Relaxed point defects in Mg3HgTe4 (P-43m)

Each is one defect in a periodic cell, named by the atoms that it adds and removes. Nearby atoms may have rearranged, and its site needn't be the most stable one. Unless it was free, the lattice is the bulk crystal's, which may come from another functional.

Li in place of one Mg atom (Hg6LiMg17Te24, charge +1), loosely relaxed in r2SCAN+rVV10:
48
Lattice="6.459 -6.459 6.459 6.459 -6.459 -6.459 6.459 12.9179 0" pbc="T T T"
Te 11.227 4.793 -4.764
Te 8.134 1.566 -4.721
Te 8.253 -4.235 -4.245
Mg 9.856 -0.109 -3.349
Li 5.915 -3.178 -3.181
Mg 12.893 3.193 -3.205
Mg 9.649 6.514 -3.222
Mg 9.721 -6.367 -3.028
Te 8.299 -2.215 -2.218
Te 11.236 -11.171 -1.672
Te 8.114 4.776 -1.715
Te 14.483 4.856 -1.659
Te 11.549 -4.892 -1.608
Te 14.654 -1.626 -1.596
Te 11.26 1.571 -1.638
Te 4.711 1.671 -1.64
Te 11.168 8.079 -1.578
Mg 9.811 -3.398 -0.101
Mg 9.718 3.249 -0.055
Hg 6.605 6.55 -0.15
Hg 12.934 -0.037 -0.009
Mg 16.067 3.305 0.004
Hg 12.819 6.459 -0.015
Mg 9.653 9.686 0.02
Mg 16.121 -3.308 0.054
Mg 3.331 3.383 0.1
Hg 12.991 -6.584 0.151
Hg 6.068 0.386 0.388
Te 11.145 -8.037 1.628
Te 8.03 -4.744 1.552
Te 11.257 -1.705 1.571
Te 8.214 1.598 1.625
Te 14.536 1.638 1.606
Te 5.112 4.857 1.572
Te 4.708 -1.607 1.725
Te 11.254 4.802 1.662
Te 8.082 8.133 1.654
Mg 9.58 -6.384 3.14
Mg 12.895 -3.257 3.212
Mg 6.505 -3.168 3.225
Mg 9.746 -0.088 3.247
Mg 6.616 3.241 3.249
Mg 12.921 3.211 3.205
Mg 9.682 6.49 3.2
Te 8.106 -8.077 4.801
Te 11.269 1.646 4.802
Te 8.143 -1.664 4.864
Hg 12.473 6.111 6.088

Li in place of one Mg atom (Hg12LiMg35Te48, charge -1), relaxed in r2SCAN+rVV10:
96
Lattice="6.459 12.9179 6.459 6.459 6.459 -12.9179 -6.459 12.9179 -6.459" pbc="T T T"
Te 1.641 21.062 -17.685
Mg 0.003 16.163 -16.148
Mg 3.212 25.809 -16.126
Te 1.638 17.741 -14.549
Hg -0.063 19.439 -12.987
Mg 3.26 9.714 -12.899
Hg 0.015 12.928 -12.925
Hg 6.397 12.865 -12.867
Mg 3.228 16.146 -12.927
Mg -3.222 16.153 -12.915
Mg 3.211 22.624 -12.936
Hg 6.454 25.845 -12.92
Te 1.647 14.561 -11.272
Te -1.627 17.74 -11.285
Te 4.83 17.726 -11.281
Te 1.645 21.003 -11.288
Te 4.828 24.185 -11.281
Te 4.835 11.229 -11.234
Mg 3.26 6.467 -9.663
Mg 0.012 9.689 -9.689
Li 6.46 9.685 -9.694
Mg -3.227 12.909 -9.683
Mg 3.257 12.892 -9.72
Mg -0.002 16.148 -9.695
Mg 6.463 16.122 -9.691
Mg 3.228 19.367 -9.704
Mg 6.465 22.601 -9.691
Mg 3.233 25.833 -9.703
Te 4.822 8.152 -8.156
Te 8.101 11.215 -8.157
Te 1.649 11.276 -8.101
Te 4.825 14.541 -8.101
Te -1.642 14.562 -8.107
Te 1.647 17.73 -8.101
Te 8.097 17.725 -8.1
Te 4.816 21.01 -8.108
Te 1.642 24.19 -8.109
Te 8.101 24.187 -8.104
Te 4.816 27.477 -8.109
Hg 0.015 6.463 -6.462
Mg -3.229 9.694 -6.459
Mg 3.254 9.66 -6.479
Hg 6.537 12.848 -6.537
Hg -0.002 12.914 -6.474
Mg 3.24 16.13 -6.469
Hg -0.005 19.37 -6.464
Hg 6.475 19.387 -6.455
Mg 3.235 22.607 -6.463
Hg -6.394 12.982 -6.399
Mg -3.256 16.119 -6.443
Mg 9.696 16.144 -6.449
Te 1.646 8.101 -4.812
Te -1.632 11.274 -4.821
Te 4.831 11.282 -4.84
Te 8.098 14.547 -4.827
Te 1.645 14.554 -4.819
Te -1.641 17.732 -4.826
Te 4.819 17.733 -4.826
Te 11.286 17.742 -4.829
Te 1.648 21.014 -4.821
Te 8.115 21.017 -4.814
Te 4.826 24.196 -4.825
Mg 6.462 9.684 -3.256
Mg -3.254 12.924 -3.257
Mg 0.003 3.229 -3.214
Mg 3.229 6.441 -3.234
Mg -3.222 6.456 -3.224
Mg -0.001 9.684 -3.23
Mg 3.24 12.9 -3.247
Mg -0.005 16.141 -3.235
Mg 6.467 16.138 -3.243
Mg 3.233 19.368 -3.23
Mg 0.012 22.608 -3.227
Te 4.821 8.101 -1.655
Te 4.817 14.555 -1.651
Te -1.64 21.022 -1.653
Te 1.638 4.824 -1.633
Te -1.637 8.101 -1.644
Te 1.648 11.272 -1.643
Te -1.647 14.554 -1.648
Te 1.639 17.73 -1.64
Te 8.097 17.726 -1.646
Te 4.816 21.019 -1.646
Te 1.637 24.197 -1.636
Mg 3.229 9.675 0.002
Hg -0.003 12.922 -0.013
Hg 6.469 12.922 -0.004
Mg 3.236 16.144 0
Te 1.648 8.086 1.635
Te 4.827 11.272 1.632
Te 1.652 14.549 1.641
Te 8.106 14.559 1.644
Te 4.825 17.733 1.637
Te 1.647 21.017 1.645
Mg 3.24 12.908 3.238
Te 4.819 14.551 4.82

One interstitial H atom (HHg6Mg18Te24, charge +1), loosely relaxed in r2SCAN+rVV10:
49
Lattice="6.459 -6.459 6.459 6.459 -6.459 -6.459 6.459 12.9179 0" pbc="T T T"
H 7.508 -5.674 -5.625
Te 11.366 -1.597 -4.787
Te 8.126 1.619 -4.774
Te 11.257 4.793 -4.776
Te 8.369 -4.624 -4.604
Mg 9.743 0.006 -3.207
Mg 6.475 3.224 -3.225
Mg 12.965 3.204 -3.235
Mg 9.659 6.487 -3.223
Mg 9.871 -6.528 -3.097
Mg 6.38 -3.155 -3.148
Te 8.117 -8.095 -1.653
Te 1.709 -1.677 -1.685
Te 11.378 -4.796 -1.591
Te 8.151 -1.656 -1.644
Te 14.621 -1.643 -1.64
Te 4.857 1.613 -1.633
Te 11.316 1.657 -1.632
Te 8.137 4.795 -1.645
Te 11.279 8.081 -1.627
Mg 3.4 3.342 -0.055
Hg 6.495 6.458 -0.071
Hg 13.005 -6.476 0.027
Mg 16.132 -3.272 0.023
Mg 3.269 -3.238 0.039
Mg 9.736 -3.23 0.014
Hg 6.544 0.011 -0.006
Hg 12.923 -0.047 -0.046
Mg 9.735 3.238 0.013
Mg 16.116 3.238 0.031
Hg 12.932 6.437 0
Te 11.287 -8.093 1.62
Te 8.123 -4.828 1.61
Te 4.878 -1.631 1.626
Te 11.309 -1.64 1.648
Te 8.152 1.64 1.64
Te 14.552 1.61 1.609
Te 8.1 8.102 1.604
Te 11.306 4.835 1.661
Mg 9.719 -6.423 3.197
Mg 6.533 -3.222 3.19
Mg 9.727 0.002 3.226
Mg 6.53 3.23 3.227
Mg 12.937 3.19 3.195
Mg 9.671 6.479 3.187
Te 4.795 -4.747 4.766
Te 8.141 -1.65 4.817
Te 11.292 1.655 4.822
Hg 12.495 6.045 6.011

One interstitial H atom (HHg12Mg36Te48, charge -1), relaxed in r2SCAN+rVV10:
97
Lattice="6.459 12.9179 6.459 6.459 6.459 -12.9179 -6.459 12.9179 -6.459" pbc="T T T"
Te 1.398 21.013 -17.707
Mg 0.089 16.179 -16.133
Te 1.87 17.824 -14.77
Te 4.834 27.471 -14.504
Te 4.79 21.023 -14.302
Hg 0.187 19.244 -13.072
Mg 3.231 16.171 -12.988
Mg 3.238 9.687 -12.894
Hg 0.019 12.957 -12.914
Mg -3.216 16.167 -12.899
Hg 6.513 19.338 -12.828
Mg 3.179 22.664 -12.8
Te 4.831 11.323 -11.325
Te 1.66 14.599 -11.285
Te 8.05 14.552 -11.279
Te 4.793 17.716 -11.262
Te -1.579 17.77 -11.324
Te 1.58 21.003 -11.26
Te 4.846 24.248 -11.252
Te 8.128 21.038 -11.245
Mg 3.229 6.445 -9.655
Mg -3.234 12.917 -9.666
Mg 3.225 12.908 -9.724
Mg 6.425 16.125 -9.677
Mg -0.017 16.157 -9.69
Mg 3.214 19.391 -9.705
Mg 9.689 19.356 -9.685
Mg 6.45 22.616 -9.685
Mg 3.25 25.867 -9.666
Mg 6.347 9.727 -9.633
Mg 9.651 12.982 -9.638
Te 1.714 11.154 -8.169
Te 8.084 11.273 -8.086
Te -1.596 14.517 -8.103
Te 4.77 14.555 -8.087
Te 1.642 17.739 -8.102
Te 8.096 17.707 -8.098
Te 4.811 21.017 -8.103
Te 1.647 24.199 -8.102
Te 8.096 24.189 -8.079
Te 4.848 27.526 -8.1
Te 4.822 8.045 -8.04
Hg 0.101 12.81 -6.566
Hg 6.427 12.911 -6.464
Hg 12.813 19.324 -6.492
Hg 6.461 19.371 -6.477
Hg 0.078 19.489 -6.521
Mg 3.248 22.629 -6.452
Hg -0.031 6.483 -6.449
Mg 3.227 9.611 -6.404
Mg 3.204 16.148 -6.434
Mg 9.674 16.125 -6.431
Mg -2.885 15.794 -5.976
Te -1.591 11.255 -4.877
Te 1.641 8.037 -4.752
Te 4.783 11.281 -4.806
Te 1.629 14.505 -4.85
Te 8.069 14.547 -4.798
Te 4.808 17.742 -4.821
Te 11.253 17.696 -4.779
Te -1.628 17.974 -4.818
Te 1.685 21.043 -4.787
Te 8.11 20.984 -4.82
Te 4.832 24.216 -4.813
H -1.84 14.732 -4.634
Mg -2.879 13.364 -3.567
Mg -0.484 15.79 -3.562
Mg 6.428 22.553 -3.254
Mg 0.061 3.265 -3.171
Mg 3.232 6.35 -3.179
Mg -0.018 9.674 -3.222
Mg 6.43 9.702 -3.222
Mg 3.2 12.915 -3.212
Mg 6.438 16.148 -3.224
Mg 3.142 19.272 -3.188
Mg -0.019 22.583 -3.217
Te 1.497 17.513 -1.817
Te 4.779 8.116 -1.656
Te 4.762 20.975 -1.666
Te -1.609 8.044 -1.621
Te 1.627 11.261 -1.624
Te 4.799 14.554 -1.634
Te 8.074 17.73 -1.619
Te 1.623 24.187 -1.633
Te 1.853 4.599 -1.516
Hg 0.158 6.34 -0.143
Hg 0.123 19.248 -0.119
Mg 3.212 9.668 0.035
Hg 6.467 12.932 0.004
Mg 3.181 16.181 -0.045
Mg 3.216 22.59 0.005
Te 4.826 11.268 1.636
Te 4.82 17.7 1.645
Te 1.633 20.963 1.616
Te 8.108 14.564 1.651
Mg 3.237 19.352 3.233
Te 4.794 14.575 4.792

One interstitial H atom (HHg12Mg36Te48, atomic moments summing to 0.6 μB), relaxed in r2SCAN+rVV10:
97
Lattice="6.459 12.9179 6.459 6.459 6.459 -12.9179 -6.459 12.9179 -6.459" pbc="T T T"
Te 1.964 21.356 -17.397
Mg 3.234 25.836 -16.137
Mg 3.336 19.343 -16.035
Te 4.812 14.566 -14.561
Te 1.627 17.739 -14.557
Te 4.814 27.489 -14.56
Te 4.879 21.04 -14.495
Hg 0.005 12.931 -12.929
Mg 3.223 16.147 -12.916
Hg 0.003 19.392 -12.905
Mg 3.239 22.619 -12.894
Te 4.816 11.275 -11.29
Te 1.647 14.559 -11.273
Te 8.106 14.557 -11.269
Te -1.636 17.738 -11.275
Te 4.82 17.725 -11.278
Te 1.647 21.021 -11.267
Te 4.83 24.212 -11.268
Mg 0.007 9.695 -9.688
Mg 3.226 12.911 -9.69
Mg -0.001 16.14 -9.692
Mg 6.451 16.137 -9.684
Mg 3.239 19.37 -9.69
Mg 6.466 22.617 -9.684
Mg 3.236 25.839 -9.676
Mg 6.451 29.061 -9.695
Mg 6.411 9.798 -9.572
Te 4.803 8.089 -8.101
Te 1.642 11.279 -8.091
Te -1.651 14.552 -8.103
Te 4.802 14.559 -8.101
Te 1.648 17.724 -8.114
Te 8.088 17.727 -8.098
Te 4.822 21.022 -8.109
Te 1.643 24.199 -8.096
Te 8.105 24.207 -8.1
Te 4.817 27.488 -8.093
Te 8.105 11.338 -8.027
Mg 3.232 3.235 -6.454
Hg 0.002 6.47 -6.462
Hg 0.012 12.935 -6.454
Mg 9.65 16.118 -6.454
Mg 3.231 16.154 -6.453
Mg -3.121 16.257 -6.486
Hg 0.052 19.417 -6.492
Hg 6.461 19.384 -6.464
Mg 3.252 22.624 -6.464
Mg 9.676 22.601 -6.467
Mg 3.221 9.682 -6.45
Hg 6.431 12.962 -6.407
H -5.555 13.789 -5.57
Te 1.642 8.099 -4.805
Te -1.645 11.284 -4.832
Te 4.806 11.269 -4.809
Te 1.649 14.563 -4.806
Te 8.087 14.564 -4.775
Te 4.826 17.74 -4.819
Te 11.204 17.668 -4.789
Te -1.568 17.802 -4.807
Te 1.686 21.017 -4.837
Te 8.1 21.02 -4.817
Te 4.843 24.204 -4.826
Mg -0.004 22.564 -3.281
Mg 3.233 25.827 -3.252
Mg 3.226 6.449 -3.228
Mg -3.226 6.459 -3.231
Mg -0.007 9.689 -3.236
Mg 6.461 9.695 -3.225
Mg 3.227 12.911 -3.218
Mg 0.022 16.162 -3.215
Mg 6.452 16.163 -3.208
Mg 3.246 19.379 -3.224
Mg 9.672 19.363 -3.236
Te 4.814 8.1 -1.655
Te 1.688 24.103 -1.742
Te 1.629 4.812 -1.636
Te 1.637 11.264 -1.641
Te 4.809 14.562 -1.636
Te 8.099 17.74 -1.625
Te 1.656 17.752 -1.628
Te 4.831 21.025 -1.643
Hg 0.002 6.476 0.002
Mg 3.229 9.678 -0.006
Hg 0.038 12.899 0.037
Hg 6.459 12.925 -0.002
Mg 3.239 16.158 0.011
Hg 0.001 19.396 -0.003
Mg 3.228 22.596 -0.008
Te 4.819 11.269 1.624
Te 1.646 14.574 1.646
Te 8.102 14.561 1.64
Te 4.827 17.751 1.641
Te 1.647 21.024 1.646
Mg 3.202 12.895 3.201
Mg 6.452 16.144 3.217
Te 4.738 14.595 4.736
Hg 6.303 12.735 6.26

One interstitial Zn atom (Hg6Mg18Te24Zn, charge -2), relaxed in r2SCAN+rVV10:
49
Lattice="6.459 -6.459 6.459 6.459 -6.459 -6.459 6.459 12.9179 0" pbc="T T T"
Te 7.862 -4.92 -4.887
Te 11.246 -1.439 -4.88
Te 11.153 4.762 -4.825
Mg 9.853 -6.158 -3.385
Mg 12.537 -3.36 -3.336
Mg 6.325 -3.302 -3.283
Mg 9.635 6.498 -3.269
Mg 9.688 0.118 -3.232
Mg 12.893 3.299 -3.216
Te 8.449 -2.053 -2.085
Te 4.697 1.729 -1.866
Te 8.148 -7.973 -1.763
Te 14.379 -1.708 -1.734
Te 8.074 4.812 -1.7
Te 17.632 1.564 -1.603
Te 11.243 1.742 -1.605
Te 11.179 8.098 -1.613
Te 11.311 -4.902 -1.367
Hg 6.877 -0.384 -0.244
Mg 16.013 -3.226 -0.062
Hg 12.95 0.01 -0.08
Mg 16.074 3.285 -0.069
Hg 12.942 6.418 -0.099
Hg 6.504 6.488 -0.063
Hg 13.039 -6.64 0.041
Mg 9.67 -3.23 0.092
Mg 9.641 3.293 0.056
Mg 9.644 9.698 0.073
Mg 3.418 2.969 0.265
Zn 5.4 1.119 1.19
Te 11.184 -8.113 1.641
Te 7.96 -4.783 1.622
Te 11.193 -1.483 1.615
Te 14.512 1.697 1.608
Te 11.267 4.909 1.627
Te 14.491 -4.783 1.658
Te 8.027 8.106 1.667
Te 4.643 -1.866 1.913
Te 8.278 1.92 1.962
Mg 12.792 -3.145 3.143
Mg 9.589 -6.405 3.161
Mg 12.834 3.241 3.194
Mg 9.578 6.425 3.239
Mg 6.428 -3.272 3.379
Mg 9.608 -0.001 3.353
Te 11.264 1.674 4.847
Te 14.552 4.762 4.766
Te 8.21 -1.812 4.957
Hg 12.813 6.299 6.379

One interstitial Zn atom (Hg12Mg36Te48Zn, charge +2), relaxed in r2SCAN+rVV10:
97
Lattice="6.459 12.9179 6.459 6.459 6.459 -12.9179 -6.459 12.9179 -6.459" pbc="T T T"
Te 1.652 21.028 -17.711
Mg 0.017 16.128 -16.123
Mg 3.221 19.3 -16.131
Te 4.802 14.555 -14.561
Te 4.794 21.036 -14.569
Te 1.615 17.736 -14.527
Te 4.844 27.505 -14.524
Mg 3.198 9.708 -12.88
Hg -0.003 12.939 -12.925
Hg 6.431 12.957 -12.916
Mg 3.207 16.126 -12.928
Hg -0.029 19.378 -12.895
Hg 6.481 25.869 -12.87
Mg 3.218 22.6 -12.841
Te 4.822 11.288 -11.282
Te 1.64 14.561 -11.266
Te 8.097 14.57 -11.27
Te -1.657 17.729 -11.278
Te 4.796 17.721 -11.279
Te 1.625 20.998 -11.25
Te 8.104 21.078 -11.268
Te 4.826 24.202 -11.275
Te 8.122 27.475 -11.238
Mg 3.198 6.476 -9.67
Mg -0.016 9.697 -9.676
Mg 6.392 9.689 -9.676
Mg -3.22 12.938 -9.704
Mg 3.202 12.885 -9.703
Mg 9.704 12.998 -9.658
Mg -0.038 16.129 -9.709
Mg 6.49 16.175 -9.683
Mg 3.233 19.372 -9.68
Mg 9.673 19.399 -9.692
Mg 0.012 22.616 -9.677
Mg 6.421 22.618 -9.653
Mg 9.692 25.798 -9.676
Mg 3.24 25.784 -9.645
Te 4.789 14.581 -8.153
Te 4.806 8.09 -8.089
Te 1.631 11.274 -8.09
Te 8.112 11.269 -8.103
Te -1.639 14.548 -8.091
Te 1.644 17.688 -8.116
Te 8.098 17.768 -8.088
Te 4.791 21.014 -8.084
Te 11.248 21.081 -8.117
Te 1.631 24.175 -8.064
Te 8.087 24.191 -8.088
Te 4.803 27.481 -8.106
Hg 12.633 19.117 -6.739
Hg 0.279 19.68 -6.742
Hg -0.01 6.475 -6.461
Mg 3.199 9.668 -6.473
Hg 0.011 12.915 -6.46
Mg -3.233 16.151 -6.52
Mg 9.678 16.168 -6.464
Mg -3.217 9.671 -6.422
Mg 3.242 16.148 -6.43
Hg 6.455 19.413 -6.445
Mg 3.251 22.624 -6.423
Hg 6.236 13.17 -6.243
Te 1.64 8.096 -4.805
Te 4.808 11.241 -4.826
Te -1.628 11.281 -4.82
Te 1.655 14.547 -4.817
Te 8.15 14.557 -4.785
Te -1.656 17.726 -4.789
Te 4.847 17.726 -4.823
Te 11.261 17.724 -4.769
Te 1.675 21.022 -4.758
Te 8.086 21.028 -4.796
Te 4.832 24.215 -4.809
Zn -3.239 16.154 -3.262
Mg 0.026 3.249 -3.248
Mg 3.199 6.42 -3.24
Mg -0.025 9.663 -3.24
Mg 3.247 12.921 -3.234
Mg 0.072 16.149 -3.214
Mg 6.478 16.156 -3.214
Mg 3.267 19.326 -3.206
Mg -0.019 22.623 -3.235
Te 4.758 8.125 -1.669
Te 1.651 11.252 -1.674
Te 4.827 14.555 -1.656
Te 1.681 24.176 -1.651
Te 1.615 4.832 -1.618
Te 8.094 17.745 -1.627
Te 1.635 17.754 -1.61
Te 4.803 21.026 -1.641
Mg 3.231 9.712 0.041
Hg 6.467 12.944 -0.002
Mg 9.679 16.146 -0.004
Mg 3.261 16.164 -0.027
Hg 0.231 12.717 0.212
Te 4.818 11.311 1.649
Te 8.103 14.562 1.643
Te 4.825 17.734 1.637

One interstitial Zn atom (Hg12Mg36Te48Zn), relaxed in r2SCAN+rVV10:
97
Lattice="6.459 12.9179 6.459 6.459 6.459 -12.9179 -6.459 12.9179 -6.459" pbc="T T T"
Te 1.599 20.96 -17.776
Mg 3.234 12.91 -16.138
Mg 3.224 19.337 -16.137
Te 4.813 14.566 -14.555
Te 4.815 27.479 -14.556
Te 1.629 17.732 -14.542
Te 4.86 20.957 -14.507
Mg 3.226 9.685 -12.912
Hg 0.005 12.923 -12.913
Hg 6.459 12.932 -12.913
Mg 3.228 16.142 -12.903
Hg -0.011 19.38 -12.899
Mg 3.236 22.6 -12.879
Hg 6.466 25.848 -12.905
Hg 6.524 19.276 -12.845
Te 4.821 11.28 -11.274
Te 1.644 14.55 -11.276
Te 8.106 14.559 -11.265
Te -1.645 17.732 -11.27
Te 1.641 21.015 -11.265
Te 8.114 21.035 -11.257
Te 4.823 24.201 -11.27
Te 8.107 27.48 -11.262
Te 4.798 17.708 -11.241
Mg -0.003 9.687 -9.681
Mg 6.435 9.684 -9.686
Mg 3.228 12.92 -9.676
Mg 0.011 16.146 -9.694
Mg 6.447 16.134 -9.659
Mg 3.246 19.377 -9.682
Mg 9.686 19.375 -9.685
Mg 6.468 22.607 -9.677
Mg 3.227 25.844 -9.677
Mg 6.452 29.058 -9.681
Te 4.812 8.101 -8.093
Te 1.642 11.273 -8.094
Te -1.64 14.557 -8.104
Te 4.774 14.582 -8.094
Te 1.682 17.712 -8.136
Te 8.099 17.733 -8.092
Te 4.821 21.024 -8.096
Te 11.261 21.034 -8.111
Te 1.647 24.199 -8.092
Te 8.104 24.197 -8.093
Te 4.819 27.478 -8.091
Te 8.055 11.308 -8.044
Mg 3.227 3.226 -6.454
Hg 0.001 6.468 -6.456
Mg -3.228 9.685 -6.453
Hg 0.01 12.922 -6.46
Mg -3.232 16.145 -6.488
Hg 0.077 19.431 -6.541
Hg 6.458 19.378 -6.455
Mg 3.247 22.623 -6.452
Mg 3.221 9.689 -6.441
Hg 6.386 12.964 -6.383
Mg 9.667 16.135 -6.443
Mg 3.226 16.164 -6.445
Te -1.586 17.775 -4.874
Te 1.631 8.097 -4.812
Te -1.636 11.28 -4.818
Te 4.781 11.255 -4.774
Te 1.641 14.56 -4.806
Te 8.102 14.585 -4.77
Te 4.82 17.743 -4.806
Te 11.248 17.706 -4.795
Te 1.681 21.045 -4.813
Te 8.101 21.018 -4.808
Te 4.834 24.202 -4.813
Mg 3.229 6.465 -3.23
Mg 0.002 9.687 -3.224
Mg 6.463 9.707 -3.226
Mg 3.226 12.916 -3.21
Mg 0.019 16.147 -3.218
Zn -3.22 16.162 -3.233
Mg 6.459 16.164 -3.207
Mg -3.223 19.384 -3.223
Mg 3.232 19.386 -3.227
Mg 9.679 19.37 -3.222
Mg 0.007 22.594 -3.248
Mg 3.231 25.828 -3.238
Te 4.815 8.125 -1.684
Te 1.668 11.247 -1.653
Te 1.66 24.162 -1.67
Te 1.634 4.822 -1.638
Te 4.812 14.566 -1.635
Te 1.638 17.742 -1.633
Te 8.101 17.743 -1.622
Te 4.815 21.021 -1.634
Mg 3.251 9.676 -0.004
Hg 6.455 12.92 -0.001
Mg 3.231 16.149 0.012
Te 4.819 11.276 1.643
Te 8.098 14.557 1.647
Te 4.818 17.743 1.642
Mg 6.451 16.146 3.226
Hg 6.395 12.825 6.394

One interstitial Zn atom (Hg12Mg36Te48Zn, charge +1, atomic moments summing to 0.6 μB), relaxed in r2SCAN+rVV10:
97
Lattice="6.459 12.9179 6.459 6.459 6.459 -12.9179 -6.459 12.9179 -6.459" pbc="T T T"
Te 1.634 17.716 -14.544
Mg 3.241 16.115 -12.927
Hg -0.006 19.358 -12.91
Mg 3.235 22.604 -12.853
Te 4.813 11.267 -11.284
Te 1.648 14.545 -11.289
Te -1.646 17.721 -11.284
Te 4.798 17.723 -11.279
Te 1.638 21.003 -11.273
Te 4.834 24.203 -11.281
Mg 6.389 9.659 -9.692
Mg 3.217 12.907 -9.693
Mg 0.003 16.132 -9.719
Mg 6.459 16.159 -9.687
Mg 3.241 19.372 -9.69
Mg 0.011 22.614 -9.692
Mg 6.463 22.607 -9.684
Mg 3.236 25.831 -9.684
Mg 6.472 29.041 -9.687
Te 4.806 8.073 -8.093
Te 1.646 11.263 -8.107
Te 8.1 11.272 -8.111
Te -1.623 14.533 -8.123
Te 4.798 14.571 -8.132
Te 1.665 17.696 -8.132
Te 8.106 17.74 -8.106
Te 4.819 21.013 -8.113
Te 1.646 24.191 -8.106
Te 8.106 24.189 -8.108
Te 4.821 27.473 -8.109
Hg 0.124 19.489 -6.606
Mg 3.216 9.674 -6.461
Hg 0.015 12.899 -6.469
Mg -3.218 16.131 -6.546
Mg 3.249 16.147 -6.458
Mg 9.686 16.152 -6.465
Hg 6.458 19.38 -6.468
Mg 3.247 22.612 -6.471
Mg 9.67 22.599 -6.461
Hg 6.467 25.835 -6.475
Mg 3.228 29.056 -6.473
Hg 6.373 12.998 -6.383
Te -1.619 17.745 -4.851
Te 1.635 8.088 -4.827
Te 4.807 11.246 -4.815
Te -1.621 11.258 -4.828
Te -4.829 14.525 -4.847
Te 1.657 14.547 -4.835
Te 8.126 14.57 -4.808
Te 4.83 17.732 -4.828
Te 11.277 17.719 -4.797
Te 1.67 21.027 -4.809
Te 8.103 21.008 -4.822
Te 4.838 24.186 -4.837
Mg 3.224 6.447 -3.257
Zn -3.227 16.149 -3.276
Mg 0.006 22.609 -3.255
Mg 3.248 25.826 -3.269
Mg -3.201 6.444 -3.215
Mg -0.003 9.654 -3.227
Mg -3.236 12.827 -3.238
Mg 3.248 12.915 -3.24
Mg 6.463 16.147 -3.235
Mg 0.077 16.153 -3.242
Mg 3.253 19.369 -3.237
Mg 9.669 19.365 -3.232
Mg 6.463 22.599 -3.241
Te 1.635 4.814 -1.654
Te 4.791 8.115 -1.68
Te 1.657 11.261 -1.684
Te -1.637 14.55 -1.653
Te 4.823 14.556 -1.656
Te 4.825 21.015 -1.652
Te 1.686 24.169 -1.667
Te -1.618 8.077 -1.624
Te 1.653 17.745 -1.638
Te 8.099 17.725 -1.646
Te -1.612 21.032 -1.63
Hg 0.028 6.433 0.03
Mg 3.238 9.702 -0.01
Hg 6.467 12.923 -0.019
Mg 3.251 16.148 -0.012
Hg 0.033 19.39 0.017
Hg 6.464 19.37 -0.015
Mg 3.249 22.58 0.003
Hg 0.096 12.811 0.074
Te 1.65 8.112 1.64
Te 4.827 11.281 1.628
Te 8.108 14.55 1.63
Te 1.651 14.584 1.635
Te 4.825 17.734 1.629
Te 1.671 21.011 1.657
Mg 3.257 6.523 3.229
Mg 3.225 12.911 3.209
Mg 6.467 16.143 3.197
Te 4.807 14.584 4.794
Hg 6.335 12.771 6.303

One interstitial S atom (Hg6Mg18STe24, charge -2), loosely relaxed in r2SCAN+rVV10:
49
Lattice="6.459 -6.459 6.459 6.459 -6.459 -6.459 6.459 12.9179 0" pbc="T T T"
Te 7.732 -5.242 -5.188
Te 11.137 4.657 -4.895
Te 8.176 1.57 -4.619
S 9.9 -3.569 -3.528
Mg 9.722 -6.04 -3.258
Mg 6.925 -3.392 -3.285
Mg 9.821 6.519 -3.294
Mg 12.396 -3.305 -3.244
Mg 9.877 -0.158 -3.22
Mg 6.433 3.228 -3.171
Mg 12.946 3.294 -3.24
Te 8.188 -7.989 -1.709
Te 4.954 -4.749 -1.676
Te 14.386 -1.758 -1.747
Te 8.183 4.889 -1.74
Te 11.318 1.671 -1.61
Te 8.131 -1.556 -1.497
Te 4.783 1.691 -1.525
Te 11.573 -5.154 -1.223
Hg 6.623 6.782 -0.273
Mg 9.81 -3.334 -0.094
Mg 15.96 -3.349 -0.057
Mg 9.749 -9.62 -0.038
Hg 6.509 -6.442 -0.026
Mg 3.382 -3.086 -0.035
Hg 12.941 -0.058 -0.021
Mg 9.612 3.216 -0.002
Hg 6.487 0.055 0.056
Hg 13.148 -6.778 0.339
Mg 3.27 3.132 0.457
Te 5.114 5.176 1.362
Te 14.613 1.625 1.552
Te 11.236 4.862 1.565
Te 8.183 8.275 1.557
Te 8.138 -4.802 1.661
Te 11.254 -1.644 1.658
Te 4.823 -1.512 1.756
Te 8.003 1.744 1.759
Te 11.353 -8.316 1.859
Mg 12.913 3.229 3.052
Mg 9.503 6.399 3.13
Mg 9.767 -6.442 3.247
Mg 9.58 -0.047 3.243
Mg 6.484 -3.198 3.266
Te 11.202 1.748 4.639
Te 11.112 8.085 4.634
Te 14.568 4.726 4.672
Te 8.242 -1.817 4.954
Hg 12.579 6.178 6.118

One interstitial S atom (Hg6Mg18STe24), loosely relaxed in r2SCAN+rVV10:
49
Lattice="6.459 -6.459 6.459 6.459 -6.459 -6.459 6.459 12.9179 0" pbc="T T T"
Te 6.93 -4.681 -5.95
Te 11.311 -1.527 -4.807
Te 8.059 1.665 -4.678
Te 11.179 4.569 -4.675
S 8.752 -4.293 -4.099
Mg 6.643 -3.226 -3.286
Mg 12.89 -3.152 -3.201
Mg 9.738 0.058 -3.153
Mg 9.794 6.528 -3.218
Mg 9.759 -6.292 -3.145
Mg 13.031 3.163 -3.127
Mg 6.431 3.299 -3.109
Te 8.298 11.072 -1.818
Te 5.001 -4.81 -1.666
Te 8.161 -8.013 -1.649
Te 14.61 -1.642 -1.62
Te 8.104 -1.537 -1.564
Te 8.179 4.89 -1.633
Te 11.371 -4.746 -1.496
Te 11.35 1.647 -1.542
Te 4.758 1.771 -1.476
Mg 9.771 -9.57 0.017
Mg 3.414 -3.265 0.011
Mg 16.067 -3.346 0.013
Mg 9.701 -3.148 0.047
Hg 6.497 0.11 0.026
Mg 9.728 3.279 0.023
Hg 6.537 6.484 0.033
Hg 6.569 12.002 0.043
Hg 12.962 -6.459 0.091
Hg 6.564 -6.432 0.066
Hg 12.969 -0.054 0.051
Mg 3.092 3.23 0.232
Te 14.675 1.625 1.579
Te 8.207 8.133 1.646
Te 8.094 -4.705 1.711
Te 11.288 -1.585 1.719
Te 4.795 -1.497 1.655
Te 8.116 1.749 1.685
Te 11.354 4.835 1.658
Te 11.286 -7.998 1.771
Mg 12.954 3.121 3.138
Mg 9.736 6.435 3.241
Mg 9.723 -6.287 3.295
Mg 6.458 -3.056 3.268
Mg 9.703 0.102 3.258
Te 4.801 -4.717 4.759
Te 8.17 -1.533 4.871
Te 11.342 1.671 4.854
